Relaxed structures: C2/c Cu6Sn5(001) on P4/ncc Sr3SiO5(100)

2 cells of Cu6Sn5(001) on 1 of Sr3SiO5(100), with [010] along [010]; the film is strained by −1.4% and −4.6% in the plane and +3.2% along its normal. The learned potential PET-MAD placed the film on the substrate, for up to three pairs of terminations. DFT then relaxed up to 6 Å on each side of the interface, with the rest of the substrate held and the rest of the film rigid, and the same atoms of each slab alone.

The interface (36 Cu, 60 O, 12 Si, 30 Sn and 36 Sr atoms), relaxed in r2SCAN+rVV10:
174
Lattice="6.9025 0 0 0 10.7872 0 0 0 50.4" pbc="T T F"
Sr 4.729 2.333 7.554
Sr 2.176 7.723 7.554
O 2.032 5.177 7.911
O 4.874 10.574 7.913
O 2.456 0.977 7.994
O 4.451 6.366 7.991
Si 3.523 0.036 8.789
O 6.629 2.451 8.802
Si 3.382 5.429 8.789
O 0.276 7.843 8.801
Sr 6.69 5.361 8.882
Sr 0.217 10.761 8.882
O 4.118 4.04 9.237
O 2.786 9.432 9.232
Sr 2.041 2.693 9.926
Sr 4.866 8.086 9.921
O 3.978 0.961 10.066
O 2.927 6.358 10.063
Sr 5.478 2.701 10.974
Sr 1.428 8.096 10.973
O 0.696 4.364 11.135
O 6.21 9.758 11.133
O 1.068 0.925 11.415
O 5.834 6.317 11.414
Si 0.01 5.377 12.207
Si 6.894 10.771 12.207
Sr 3.45 0.064 12.289
O 3.414 3.016 12.273
Sr 3.454 5.458 12.287
O 3.488 8.409 12.274
O 5.826 0.995 12.94
O 1.076 6.388 12.94
O 6.178 4.399 13.291
O 0.725 9.792 13.291
Sr 1.28 2.697 13.495
Sr 5.623 8.09 13.495
Sr 4.731 2.697 14.387
Sr 2.172 8.09 14.387
O 2.726 0.995 14.59
O 4.176 6.388 14.59
O 2.375 4.399 14.942
O 4.527 9.792 14.942
Si 3.451 0 15.666
O 0 2.415 15.666
Sr 0 5.318 15.666
Si 3.451 5.394 15.666
O 0 7.809 15.666
Sr 0 10.712 15.666
O 4.527 4.399 16.391
O 2.375 9.792 16.391
O 4.176 0.995 16.743
O 2.726 6.388 16.743
Sr 2.172 2.697 16.946
Sr 4.731 8.09 16.946
Sr 5.623 2.697 17.838
Sr 1.28 8.09 17.838
O 0.725 4.399 18.041
O 6.178 9.792 18.041
O 1.076 0.995 18.393
O 5.826 6.388 18.393
Si 0 0 19.118
Sr 3.451 0.075 19.118
O 3.451 2.979 19.118
Si 0 5.394 19.118
Sr 3.451 5.469 19.118
O 3.451 8.372 19.118
O 5.826 0.995 19.842
O 1.076 6.388 19.842
O 6.178 4.399 20.194
O 0.725 9.792 20.194
Sr 1.28 2.697 20.397
Sr 5.623 8.09 20.397
Sr 4.731 2.697 21.289
Sr 2.172 8.09 21.289
O 2.726 0.995 21.493
O 4.176 6.388 21.493
O 2.375 4.399 21.844
O 4.527 9.792 21.844
O 6.872 2.406 22.522
Sr 6.899 5.287 22.513
O 0.038 7.743 22.535
Sr 0.002 10.742 22.494
Si 3.455 0.011 22.569
Si 3.455 5.399 22.576
O 4.556 4.465 23.338
O 2.369 9.853 23.345
O 4.154 1.017 23.641
O 2.748 6.387 23.664
Sr 2.042 2.725 23.808
Sr 4.862 8.079 23.81
O 6.416 9.792 24.72
O 0.51 4.435 24.834
Sr 1.352 8.067 24.818
Sr 5.475 2.662 24.915
O 0.814 1.27 25.485
O 6.164 6.716 25.617
Sr 3.2 0.002 25.823
O 3.232 3.093 25.871
O 3.618 8.362 25.891
Sr 3.612 5.51 25.959
Si 6.825 10.775 25.956
Si 6.883 5.335 26.069
O 5.455 0.443 26.679
O 5.809 4.385 26.868
O 0.867 9.797 26.893
O 1.29 5.613 27.047
Sr 1.458 2.925 27.277
Sr 5.494 8.512 27.301
Cu 1.509 10.013 28.749
Cu 5.267 4.508 28.794
Sn 3.951 0.244 29.223
Sn 0.656 5.753 29.212
Cu 1.797 1.463 29.948
Cu 5.28 6.838 29.861
Sn 2.995 8.005 29.883
Cu 3.888 2.708 29.997
Sn 6.404 2.571 30.229
Cu 0.495 8.094 30.197
Cu 1.769 3.866 30.591
Cu 5.223 9.22 30.637
Sn 4.086 5.008 31.163
Sn 0.597 10.435 31.233
Cu 5.074 0.74 31.671
Cu 1.743 6.189 31.671
Sn 2.767 1.866 32.396
Sn 6.203 7.182 32.396
Cu 5.108 2.998 32.711
Cu 1.623 8.403 32.701
Sn 0.549 4.163 32.929
Sn 3.98 9.491 32.938
Cu 1.65 10.645 33.74
Cu 5.101 5.229 33.765
Sn 6.128 0.89 34.122
Sn 2.69 6.294 34.122
Cu 1.487 2.168 34.706
Cu 4.938 7.562 34.706
Sn 3.736 3.356 35.182
Cu 6.251 3.351 35.181
Sn 0.285 8.749 35.182
Cu 2.8 8.744 35.181
Cu 1.489 4.532 35.663
Cu 4.94 9.925 35.663
Sn 2.683 0.41 36.273
Sn 6.135 5.804 36.273
Cu 5.089 1.478 36.606
Cu 1.637 6.872 36.606
Sn 0.575 2.54 37.384
Sn 4.026 7.934 37.384
Cu 5.104 3.717 37.686
Cu 1.653 9.11 37.686
Sn 2.729 4.906 37.974
Sn 6.181 10.3 37.974
Cu 1.652 0.552 38.781
Cu 5.103 5.945 38.781
Sn 4.065 1.606 39.065
Sn 0.614 7 39.065
Cu 1.852 2.878 39.683
Cu 5.304 8.271 39.683
Cu 3.978 4.082 40.118
Cu 0.526 9.476 40.118
Sn 6.514 4.037 40.198
Sn 3.063 9.431 40.198
Cu 1.87 5.263 40.578
Cu 5.322 10.657 40.578
Sn 0.655 1.198 41.408
Sn 4.107 6.592 41.408
Cu 5.042 2.13 41.543
Cu 1.591 7.524 41.543
Sn 2.688 3.31 42.44
Cu 5.116 4.422 42.397
Sn 6.139 8.704 42.44
Cu 1.665 9.816 42.397
Sn 3.911 0.179 42.909
Sn 0.46 5.572 42.909

The strained slab of C2/c Cu6Sn5(001) alone (36 Cu and 30 Sn atoms), relaxed in r2SCAN+rVV10:
66
Lattice="6.9025 0 0 0 10.7872 0 0 0 26.88" pbc="T T F"
Sn 4.136 0.271 6.526
Cu 5.201 4.557 6.543
Sn 0.685 5.664 6.526
Cu 1.749 9.951 6.543
Cu 1.917 1.467 7.307
Cu 5.369 6.86 7.307
Sn 6.513 2.523 7.38
Sn 3.061 7.916 7.377
Cu 4.011 2.679 7.71
Cu 0.56 8.073 7.709
Cu 1.792 3.829 8.071
Cu 5.243 9.222 8.07
Sn 4.01 5.093 8.747
Sn 0.558 10.486 8.747
Cu 5.085 0.769 9.105
Cu 1.634 6.163 9.104
Sn 2.737 1.853 9.847
Sn 6.187 7.246 9.846
Cu 5.087 3.014 10.164
Cu 1.634 8.408 10.165
Sn 0.528 4.118 10.375
Sn 3.979 9.51 10.374
Cu 5.102 5.27 11.225
Cu 1.651 10.664 11.225
Sn 6.112 0.912 11.565
Sn 2.661 6.306 11.565
Cu 1.47 2.192 12.167
Cu 4.921 7.586 12.167
Sn 3.719 3.38 12.643
Cu 6.234 3.375 12.642
Sn 0.268 8.774 12.643
Cu 2.783 8.768 12.642
Cu 1.472 4.556 13.124
Cu 4.923 9.95 13.124
Sn 2.666 0.434 13.734
Sn 6.118 5.828 13.734
Cu 5.072 1.502 14.067
Cu 1.621 6.896 14.067
Sn 0.558 2.565 14.845
Sn 4.009 7.958 14.845
Cu 5.087 3.741 15.147
Cu 1.636 9.134 15.147
Sn 2.712 4.93 15.435
Sn 6.163 10.324 15.435
Cu 1.635 0.576 16.242
Cu 5.086 5.97 16.242
Sn 4.048 1.631 16.526
Sn 0.597 7.024 16.526
Cu 1.835 2.902 17.144
Cu 5.287 8.296 17.144
Cu 3.961 4.106 17.579
Cu 0.509 9.5 17.579
Sn 6.497 4.062 17.659
Sn 3.046 9.455 17.659
Cu 1.853 5.288 18.04
Cu 5.304 10.681 18.04
Sn 0.638 1.223 18.869
Sn 4.09 6.616 18.869
Cu 5.025 2.155 19.004
Cu 1.574 7.548 19.004
Sn 2.671 3.334 19.901
Cu 5.099 4.446 19.858
Sn 6.122 8.728 19.901
Cu 1.648 9.84 19.858
Sn 3.894 0.203 20.37
Sn 0.443 5.597 20.37

The interface (36 Cu, 60 O, 12 Si, 30 Sn and 36 Sr atoms), relaxed in r2SCAN+rVV10:
174
Lattice="6.9025 0 0 0 10.7872 0 0 0 50.4" pbc="T T F"
Sr 4.729 2.333 7.467
Sr 2.176 7.723 7.467
O 2.032 5.177 7.824
O 4.874 10.574 7.827
O 2.456 0.977 7.907
O 4.451 6.366 7.905
Si 3.523 0.036 8.703
O 6.629 2.451 8.716
Si 3.382 5.429 8.702
O 0.276 7.843 8.715
Sr 6.69 5.361 8.796
Sr 0.217 10.761 8.796
O 2.786 9.432 9.146
O 4.118 4.04 9.15
Sr 2.041 2.693 9.839
Sr 4.866 8.086 9.835
O 3.978 0.961 9.979
O 2.927 6.358 9.976
Sr 5.478 2.701 10.887
Sr 1.428 8.096 10.886
O 0.696 4.364 11.048
O 6.21 9.758 11.047
O 1.068 0.925 11.329
O 5.834 6.317 11.328
Si 0.01 5.377 12.12
Si 6.894 10.771 12.121
Sr 3.45 0.064 12.203
O 3.414 3.016 12.186
Sr 3.454 5.458 12.2
O 3.488 8.409 12.188
O 5.826 0.995 12.853
O 1.076 6.388 12.853
O 6.178 4.399 13.205
O 0.725 9.792 13.205
Sr 1.28 2.697 13.408
Sr 5.623 8.09 13.408
Sr 4.731 2.697 14.3
Sr 2.172 8.09 14.3
O 2.726 0.995 14.504
O 4.176 6.388 14.504
O 2.375 4.399 14.855
O 4.527 9.792 14.855
Si 3.451 0 15.58
O 0 2.415 15.58
Sr 0 5.318 15.58
Si 3.451 5.394 15.58
O 0 7.809 15.58
Sr 0 10.712 15.58
O 4.527 4.399 16.305
O 2.375 9.792 16.305
O 4.176 0.995 16.656
O 2.726 6.388 16.656
Sr 2.172 2.697 16.86
Sr 4.731 8.09 16.86
Sr 5.623 2.697 17.751
Sr 1.28 8.09 17.751
O 0.725 4.399 17.955
O 6.178 9.792 17.955
O 1.076 0.995 18.306
O 5.826 6.388 18.306
Si 0 0 19.031
Sr 3.451 0.075 19.031
O 3.451 2.979 19.031
Si 0 5.394 19.031
Sr 3.451 5.469 19.031
O 3.451 8.372 19.031
O 5.826 0.995 19.756
O 1.076 6.388 19.756
O 6.178 4.399 20.107
O 0.725 9.792 20.107
Sr 1.28 2.697 20.311
Sr 5.623 8.09 20.311
Sr 4.731 2.697 21.203
Sr 2.172 8.09 21.203
O 2.726 0.995 21.406
O 4.176 6.388 21.406
O 2.375 4.399 21.758
O 4.527 9.792 21.758
O 6.873 2.41 22.442
Sr 6.9 5.287 22.421
O 0.035 7.735 22.448
Sr 0.005 10.749 22.385
Si 3.456 0.012 22.484
Si 3.454 5.4 22.491
O 4.553 4.464 23.254
O 2.37 9.854 23.26
O 4.145 1.023 23.556
O 2.752 6.392 23.577
Sr 2.037 2.726 23.74
Sr 4.864 8.08 23.738
O 6.413 9.816 24.579
O 0.522 4.465 24.74
Sr 1.339 8.071 24.717
Sr 5.48 2.669 24.814
O 0.781 1.276 25.444
O 6.179 6.734 25.576
Sr 3.199 0.007 25.746
O 3.234 3.068 25.807
O 3.614 8.351 25.827
Sr 3.585 5.513 25.879
Si 6.803 10.75 25.853
Si 6.892 5.336 25.997
O 5.439 0.342 26.62
O 5.792 4.362 26.737
O 0.861 9.731 26.74
O 1.274 5.548 27.012
Sr 1.466 2.937 27.23
Sr 5.445 8.511 27.281
Cu 1.454 10.046 28.547
Cu 5.231 4.528 28.598
Sn 0.511 5.873 29.223
Sn 3.743 0.283 29.325
Sn 2.623 7.87 29.63
Sn 5.912 2.311 29.783
Cu 4.961 6.671 29.775
Cu 1.408 1.302 29.887
Cu 1.259 3.671 30.544
Sn 3.753 4.499 30.715
Cu 4.798 8.991 30.659
Sn 0.325 9.893 30.867
Cu 5.015 0.473 31.674
Cu 1.622 5.874 31.661
Sn 2.777 1.74 32.048
Cu 3.734 7.029 32.025
Cu 0.247 1.667 32.111
Sn 6.255 7.063 32.098
Cu 5.017 2.889 32.471
Cu 1.611 8.249 32.476
Sn 0.345 4.129 33.112
Sn 3.807 9.489 33.159
Cu 1.401 10.571 33.427
Cu 4.842 5.178 33.456
Sn 5.932 0.84 34.248
Sn 2.49 6.248 34.232
Cu 1.428 2.014 34.544
Cu 4.88 7.407 34.544
Sn 3.809 3.198 34.85
Sn 0.358 8.591 34.85
Cu 1.409 4.25 35.626
Cu 4.86 9.644 35.626
Sn 5.902 5.314 35.962
Sn 2.45 10.707 35.962
Cu 4.713 1.191 36.571
Cu 1.261 6.584 36.571
Sn 0.059 2.378 37.047
Cu 2.574 2.373 37.046
Sn 3.51 7.772 37.047
Cu 6.025 7.767 37.046
Cu 4.715 3.555 37.528
Cu 1.263 8.948 37.528
Sn 2.475 4.842 38.12
Sn 5.927 10.235 38.12
Cu 1.41 0.496 38.489
Cu 4.862 5.889 38.489
Sn 3.809 1.571 39.273
Sn 0.358 6.964 39.273
Cu 1.469 2.734 39.525
Cu 4.92 8.127 39.525
Sn 5.995 3.921 39.788
Sn 2.544 9.315 39.788
Cu 1.512 4.984 40.566
Cu 4.963 10.377 40.566
Sn 0.506 0.688 41.127
Sn 3.957 6.081 41.127
Cu 5.088 1.875 41.57
Cu 1.637 7.268 41.57
Cu 0.322 3.131 41.935
Cu 3.774 8.524 41.935
Sn 2.807 3.125 42.095
Sn 6.258 8.519 42.095
Cu 5.102 4.186 42.351
Cu 1.651 9.58 42.351
Sn 3.689 0.178 42.997
Sn 0.238 5.571 42.997

The strained slab of C2/c Cu6Sn5(001) alone (36 Cu and 30 Sn atoms), relaxed in r2SCAN+rVV10:
66
Lattice="6.9025 0 0 0 10.7872 0 0 0 28" pbc="T T F"
Cu 5.148 4.497 6.911
Cu 1.706 9.888 6.916
Sn 3.922 0.27 7.26
Sn 0.468 5.658 7.26
Sn 6.046 2.263 7.667
Sn 2.594 7.649 7.663
Cu 1.512 1.295 7.826
Cu 4.964 6.689 7.825
Cu 1.263 3.589 8.74
Cu 4.71 8.984 8.739
Sn 3.712 4.518 8.972
Sn 0.259 9.912 8.969
Cu 5.021 0.483 9.718
Cu 1.57 5.877 9.718
Sn 2.796 1.696 10.048
Sn 6.247 7.09 10.047
Cu 0.255 1.66 10.129
Cu 3.706 7.055 10.128
Cu 5.033 2.864 10.575
Cu 1.581 8.258 10.573
Sn 0.341 4.111 11.228
Sn 3.792 9.504 11.228
Cu 4.847 5.2 11.504
Cu 1.395 10.593 11.504
Sn 5.926 0.858 12.304
Sn 2.475 6.252 12.304
Cu 1.412 2.023 12.613
Cu 4.863 7.416 12.613
Sn 3.793 3.206 12.919
Sn 0.342 8.6 12.919
Cu 1.393 4.259 13.695
Cu 4.844 9.652 13.695
Sn 5.886 5.322 14.031
Sn 2.434 10.716 14.031
Cu 4.696 1.199 14.64
Cu 1.245 6.593 14.64
Sn 0.043 2.387 15.116
Cu 2.558 2.382 15.115
Sn 3.494 7.781 15.116
Cu 6.009 7.776 15.115
Cu 4.698 3.563 15.597
Cu 1.247 8.957 15.597
Sn 2.459 4.85 16.189
Sn 5.91 10.244 16.189
Cu 1.394 0.504 16.558
Cu 4.846 5.898 16.558
Sn 3.793 1.579 17.342
Sn 0.342 6.973 17.342
Cu 1.453 2.743 17.593
Cu 4.904 8.136 17.593
Sn 5.979 3.93 17.858
Sn 2.528 9.324 17.858
Cu 1.496 4.992 18.636
Cu 4.947 10.386 18.636
Sn 0.489 0.696 19.196
Sn 3.941 6.09 19.196
Cu 5.072 1.883 19.639
Cu 1.621 7.277 19.639
Cu 0.306 3.139 20.004
Cu 3.757 8.533 20.004
Sn 2.791 3.134 20.164
Sn 6.242 8.527 20.164
Cu 5.085 4.195 20.42
Cu 1.634 9.588 20.42
Sn 3.673 0.187 21.066
Sn 0.222 5.58 21.066

The interface (36 Cu, 60 O, 12 Si, 30 Sn and 36 Sr atoms), relaxed in r2SCAN+rVV10:
174
Lattice="6.9025 0 0 0 10.7872 0 0 0 50.4" pbc="T T F"
Sr 4.729 2.333 7.579
Sr 2.176 7.723 7.578
O 2.032 5.177 7.936
O 4.874 10.574 7.938
O 2.456 0.977 8.018
O 4.451 6.366 8.016
Si 3.523 0.036 8.814
O 6.629 2.451 8.827
Si 3.382 5.429 8.813
O 0.276 7.843 8.826
Sr 6.69 5.361 8.907
Sr 0.217 10.761 8.907
O 4.118 4.04 9.262
O 2.786 9.432 9.257
Sr 4.866 8.086 9.946
Sr 2.041 2.693 9.95
O 3.978 0.961 10.091
O 2.927 6.358 10.088
Sr 5.478 2.701 10.999
Sr 1.428 8.096 10.998
O 0.696 4.364 11.159
O 6.21 9.758 11.158
O 1.068 0.925 11.44
O 5.834 6.317 11.439
Si 0.01 5.377 12.232
Si 6.894 10.771 12.232
Sr 3.45 0.064 12.314
O 3.414 3.016 12.298
Sr 3.454 5.458 12.311
O 3.488 8.409 12.299
O 5.826 0.995 12.965
O 1.076 6.388 12.965
O 6.178 4.399 13.316
O 0.725 9.792 13.316
Sr 1.28 2.697 13.52
Sr 5.623 8.09 13.52
Sr 4.731 2.697 14.412
Sr 2.172 8.09 14.412
O 2.726 0.995 14.615
O 4.176 6.388 14.615
O 2.375 4.399 14.966
O 4.527 9.792 14.966
Si 3.451 0 15.691
O 0 2.415 15.691
Sr 0 5.318 15.691
Si 3.451 5.394 15.691
O 0 7.809 15.691
Sr 0 10.712 15.691
O 4.527 4.399 16.416
O 2.375 9.792 16.416
O 4.176 0.995 16.767
O 2.726 6.388 16.767
Sr 2.172 2.697 16.971
Sr 4.731 8.09 16.971
Sr 5.623 2.697 17.863
Sr 1.28 8.09 17.863
O 0.725 4.399 18.066
O 6.178 9.792 18.066
O 1.076 0.995 18.418
O 5.826 6.388 18.418
Si 0 0 19.142
Sr 3.451 0.075 19.142
O 3.451 2.979 19.142
Si 0 5.394 19.142
Sr 3.451 5.469 19.142
O 3.451 8.372 19.142
O 5.826 0.995 19.867
O 1.076 6.388 19.867
O 6.178 4.399 20.219
O 0.725 9.792 20.219
Sr 1.28 2.697 20.422
Sr 5.623 8.09 20.422
Sr 4.731 2.697 21.314
Sr 2.172 8.09 21.314
O 2.726 0.995 21.517
O 4.176 6.388 21.517
O 2.375 4.399 21.869
O 4.527 9.792 21.869
Sr 6.902 5.344 22.501
Sr 6.902 10.69 22.541
Si 3.451 0.009 22.597
O 6.871 2.354 22.56
Si 3.448 5.405 22.595
O 0.034 7.797 22.56
O 4.541 4.465 23.367
O 2.352 9.868 23.371
O 4.161 1.01 23.671
O 2.749 6.41 23.666
Sr 2.044 2.692 23.845
Sr 4.868 8.105 23.846
O 0.48 4.423 24.721
Sr 5.565 2.678 24.833
Sr 1.4 8.066 24.912
O 6.349 9.867 24.855
O 6.121 6.667 25.603
O 0.737 1.328 25.666
Sr 3.342 0.093 25.936
O 3.309 2.983 25.912
Sr 3.693 5.43 25.871
O 3.648 8.441 25.884
Si 0.111 5.359 25.997
Si 0.005 10.73 26.115
O 1.481 5.72 26.76
O 1.126 9.749 26.82
O 6.073 4.337 26.914
O 5.645 0.173 27.138
Sr 1.486 3.05 27.368
Sr 5.359 8.357 27.368
Sn 5.288 4.617 28.948
Sn 1.616 9.987 29.044
Cu 6.277 0.479 29.179
Sn 3.951 1.696 29.503
Cu 3.168 5.879 29.468
Sn 0.713 6.928 29.494
Cu 6.429 2.74 30.301
Cu 3.026 8.172 30.299
Sn 5.481 9.126 30.646
Sn 2.015 3.75 30.651
Cu 6.652 5.042 31.302
Cu 3.181 10.44 31.354
Cu 5.317 0.823 31.672
Sn 0.92 0.914 31.701
Cu 1.921 6.2 31.748
Sn 4.439 6.281 31.843
Cu 3.22 2.003 32.237
Cu 6.705 7.409 32.235
Sn 5.466 3.285 32.842
Sn 2.009 8.678 32.826
Cu 6.497 9.763 33.135
Cu 3.04 4.35 33.168
Sn 4.126 0.019 33.936
Sn 0.686 5.407 33.958
Cu 6.498 1.199 34.251
Cu 3.048 6.594 34.261
Sn 1.978 2.38 34.56
Sn 5.429 7.774 34.56
Cu 6.48 3.433 35.335
Cu 3.029 8.826 35.335
Sn 4.071 4.496 35.672
Sn 0.62 9.89 35.672
Cu 2.882 0.373 36.28
Cu 6.333 5.767 36.28
Cu 0.743 1.556 36.755
Sn 5.131 1.561 36.756
Cu 4.194 6.95 36.755
Sn 1.679 6.955 36.756
Cu 2.884 2.737 37.237
Cu 6.335 8.131 37.237
Sn 0.627 4.009 37.847
Sn 4.078 9.403 37.847
Cu 3.047 5.067 38.158
Cu 6.498 10.461 38.158
Sn 1.972 0.766 38.989
Sn 5.424 6.16 38.989
Cu 6.535 1.913 39.245
Cu 3.084 7.306 39.245
Sn 4.151 3.083 39.532
Sn 0.7 8.477 39.532
Cu 6.501 4.155 40.297
Cu 3.049 9.548 40.297
Sn 1.994 5.213 40.633
Sn 5.445 10.606 40.633
Cu 3.222 1.096 41.308
Cu 6.673 6.49 41.308
Cu 5.423 2.24 41.677
Cu 1.972 7.633 41.677
Sn 1.04 2.438 41.931
Sn 4.491 7.832 41.931
Cu 3.365 3.469 42.084
Cu 6.817 8.862 42.084
Cu 6.686 0.382 42.82
Cu 3.235 5.776 42.82
Sn 5.599 4.642 42.898
Sn 2.147 10.035 42.898

The strained slab of C2/c Cu6Sn5(001) alone (36 Cu and 30 Sn atoms), relaxed in r2SCAN+rVV10:
66
Lattice="6.9025 0 0 0 10.7872 0 0 0 26.88" pbc="T T F"
Sn 5.307 4.77 6.48
Sn 1.856 10.163 6.48
Cu 6.495 0.499 7.004
Sn 4.068 1.625 6.967
Cu 3.043 5.893 7.004
Sn 0.616 7.019 6.968
Cu 6.391 2.799 7.832
Cu 2.94 8.193 7.832
Sn 1.994 3.707 7.919
Sn 5.446 9.1 7.92
Cu 6.673 5.054 8.819
Cu 3.221 10.448 8.819
Sn 0.971 0.907 9.214
Sn 4.422 6.3 9.214
Cu 5.343 0.837 9.275
Cu 1.892 6.231 9.276
Cu 3.209 2.054 9.701
Cu 6.66 7.447 9.702
Sn 5.428 3.303 10.323
Sn 1.977 8.697 10.323
Cu 3.02 4.38 10.615
Cu 6.471 9.774 10.615
Sn 4.1 0.012 11.415
Sn 0.648 5.406 11.415
Cu 6.463 1.213 11.746
Cu 3.012 6.606 11.746
Sn 1.96 2.393 12.031
Sn 5.412 7.787 12.031
Cu 6.463 3.446 12.807
Cu 3.011 8.84 12.807
Sn 4.053 4.509 13.143
Sn 0.602 9.903 13.143
Cu 2.864 0.387 13.752
Cu 6.315 5.78 13.752
Cu 0.725 1.569 14.227
Sn 5.113 1.574 14.228
Sn 1.662 6.968 14.228
Cu 4.176 6.963 14.227
Cu 2.866 2.75 14.709
Cu 6.317 8.144 14.709
Sn 0.609 4.022 15.319
Sn 4.06 9.416 15.319
Cu 3.03 5.081 15.629
Cu 6.481 10.474 15.629
Sn 1.955 0.779 16.461
Sn 5.406 6.173 16.461
Cu 6.518 1.926 16.717
Cu 3.066 7.319 16.717
Sn 4.133 3.096 17.003
Sn 0.682 8.49 17.003
Cu 6.483 4.168 17.769
Cu 3.032 9.562 17.769
Sn 1.976 5.226 18.104
Sn 5.428 10.62 18.104
Cu 3.204 1.109 18.78
Cu 6.655 6.503 18.78
Cu 5.405 2.253 19.149
Cu 1.954 7.647 19.149
Sn 1.022 2.452 19.402
Sn 4.473 7.845 19.402
Cu 3.348 3.482 19.555
Cu 6.799 8.875 19.555
Cu 6.668 0.395 20.292
Cu 3.217 5.789 20.292
Sn 5.581 4.655 20.37
Sn 2.13 10.048 20.37
